Relaxed surfaces of Sc4Se3S (Cmmm)

Miller indices refer to the conventional cell with roughly a = 7.7 Å, b = 10.9 Å, c = 3.8 Å. A slab's termination, or an adsorbate's site, needn't be the most stable one. Unless it was free, the lattice is the bulk crystal's, which may come from another functional.

A (201) slab with H added as an adsorbate (1 H, 3 S, 12 Sc and 9 Se atoms), relaxed in RPBE with the first 15 atoms held:
25
Lattice="7.7441 0 0 -0.0111 7.744 0 0 0 20.6577" pbc="T T F"
Se 6.747 2.87 6.088
Se 2.861 6.751 6.088
Se 6.742 6.752 6.151
S 2.87 2.874 6.277
Sc 4.741 1.004 6.529
Sc 0.997 4.742 6.529
Sc 4.74 4.747 6.531
Sc 0.996 0.997 6.635
S 0.958 0.959 9.079
Se 4.83 0.959 9.079
Sc 2.8 2.804 9.054
Sc 6.851 2.808 9.079
Se 0.952 4.831 9.079
Se 4.824 4.831 9.079
Sc 2.798 6.855 9.079
Sc 6.875 6.885 9.06
Sc 0.93 0.932 11.512
Sc 4.931 0.934 11.639
Sc 0.927 4.932 11.639
S 6.797 6.807 11.787
Se 2.894 2.898 11.948
Sc 4.906 4.913 11.915
Se 6.82 2.9 11.994
Se 2.89 6.825 11.994
H 4.95 4.957 13.749

A (201) slab with H added as an adsorbate (1 H, 3 S, 12 Sc and 9 Se atoms), relaxed in RPBE with the first 15 atoms held:
25
Lattice="7.7441 0 0 -0.0111 7.744 0 0 0 20.6577" pbc="T T F"
Se 6.747 2.87 6.088
Se 2.861 6.751 6.088
Se 6.742 6.752 6.151
S 2.87 2.874 6.277
Sc 4.741 1.004 6.529
Sc 0.997 4.742 6.529
Sc 4.74 4.747 6.531
Sc 0.996 0.997 6.635
S 0.958 0.959 9.079
Se 4.83 0.959 9.079
Sc 2.8 2.804 9.054
Sc 6.851 2.808 9.079
Se 0.952 4.831 9.079
Se 4.824 4.831 9.079
Sc 2.798 6.855 9.079
Sc 6.886 6.884 8.991
Sc 0.898 1.038 11.505
Sc 0.898 4.726 11.618
S 6.977 6.756 11.617
Sc 4.942 0.568 11.816
Sc 4.919 5.214 11.821
Se 2.672 6.772 11.863
Se 2.935 2.89 11.994
Se 6.657 2.885 12.05
H 4.95 6.751 13.184

A (201) slab with OH added as an adsorbate (1 H, 1 O, 3 S, 12 Sc and 9 Se atoms), relaxed in RPBE with the first 15 atoms held:
26
Lattice="7.7441 0 0 -0.0111 7.744 0 0 0 20.6577" pbc="T T F"
Se 6.747 2.87 6.088
Se 2.861 6.751 6.088
Se 6.742 6.752 6.151
S 2.87 2.874 6.277
Sc 4.741 1.004 6.529
Sc 0.997 4.742 6.529
Sc 4.74 4.747 6.531
Sc 0.996 0.997 6.635
S 0.958 0.959 9.079
Se 4.83 0.959 9.079
Sc 2.8 2.804 9.054
Sc 6.851 2.808 9.079
Se 0.952 4.831 9.079
Se 4.824 4.831 9.079
Sc 2.798 6.855 9.079
Sc 6.881 6.891 9.054
Sc 0.914 0.914 11.507
Sc 4.916 0.911 11.626
Sc 0.904 4.916 11.626
S 6.778 6.787 11.786
Se 2.886 2.89 11.948
Se 6.806 2.881 11.973
Se 2.872 6.808 11.975
Sc 4.905 4.91 12.202
O 4.941 4.944 14.083
H 4.501 4.662 14.893

A (201) slab with OH added as an adsorbate (1 H, 1 O, 3 S, 12 Sc and 9 Se atoms), relaxed in RPBE with the first 15 atoms held:
26
Lattice="7.7441 0 0 -0.0111 7.744 0 0 0 20.6577" pbc="T T F"
Se 6.747 2.87 6.088
Se 2.861 6.751 6.088
Se 6.742 6.752 6.151
S 2.87 2.874 6.277
Sc 4.741 1.004 6.529
Sc 0.997 4.742 6.529
Sc 4.74 4.747 6.531
Sc 0.996 0.997 6.635
S 0.958 0.959 9.079
Se 4.83 0.959 9.079
Sc 2.8 2.804 9.054
Sc 6.851 2.808 9.079
Se 0.952 4.831 9.079
Se 4.824 4.831 9.079
Sc 2.798 6.855 9.079
Sc 6.898 6.887 8.952
Sc 0.877 1.052 11.497
Sc 0.881 4.705 11.611
S 6.974 6.75 11.553
Se 2.64 6.771 11.843
Sc 4.967 0.543 11.902
Sc 4.939 5.22 11.904
Se 2.928 2.887 12.011
Se 6.637 2.88 12.07
O 5.033 6.73 13.51
H 4.247 6.732 14.083

A (201) slab (3 S, 12 Sc and 9 Se atoms), relaxed in RPBE with the first 15 atoms held:
24
Lattice="7.7441 0 0 -0.0111 7.744 0 0 0 20.6577" pbc="T T F"
Se 6.747 2.87 6.088
Se 2.861 6.751 6.088
Se 6.742 6.752 6.151
S 2.87 2.874 6.277
Sc 4.741 1.004 6.529
Sc 0.997 4.742 6.529
Sc 4.74 4.747 6.531
Sc 0.996 0.997 6.635
S 0.958 0.959 9.079
Se 4.83 0.959 9.079
Sc 2.8 2.804 9.054
Sc 6.851 2.808 9.079
Se 0.952 4.831 9.079
Se 4.824 4.831 9.079
Sc 2.798 6.855 9.079
Sc 6.858 6.868 9.104
Sc 0.919 0.92 11.521
Sc 4.923 0.915 11.628
Sc 0.908 4.923 11.628
Sc 4.908 4.913 11.625
S 6.778 6.787 11.878
Se 2.907 2.911 12.005
Se 6.79 2.913 12.063
Se 2.904 6.792 12.065

A (201) slab with N added as an adsorbate (1 N, 3 S, 12 Sc and 9 Se atoms), relaxed in RPBE with the first 15 atoms held:
25
Lattice="7.7441 0 0 -0.0111 7.744 0 0 0 20.6577" pbc="T T F"
Se 6.747 2.87 6.088
Se 2.861 6.751 6.088
Se 6.742 6.752 6.151
S 2.87 2.874 6.277
Sc 4.741 1.004 6.529
Sc 0.997 4.742 6.529
Sc 4.74 4.747 6.531
Sc 0.996 0.997 6.635
S 0.958 0.959 9.079
Se 4.83 0.959 9.079
Sc 2.8 2.804 9.054
Sc 6.851 2.808 9.079
Se 0.952 4.831 9.079
Se 4.824 4.831 9.079
Sc 2.798 6.855 9.079
Sc 6.908 6.899 8.985
Sc 0.934 0.979 11.499
Sc 0.933 4.744 11.637
S 6.882 6.721 11.618
Se 2.804 6.779 11.831
Se 2.865 2.868 11.997
Se 6.765 2.806 12.057
Sc 4.887 4.824 12.351
Sc 5.036 7.676 13.145
N 5.002 5.979 13.866
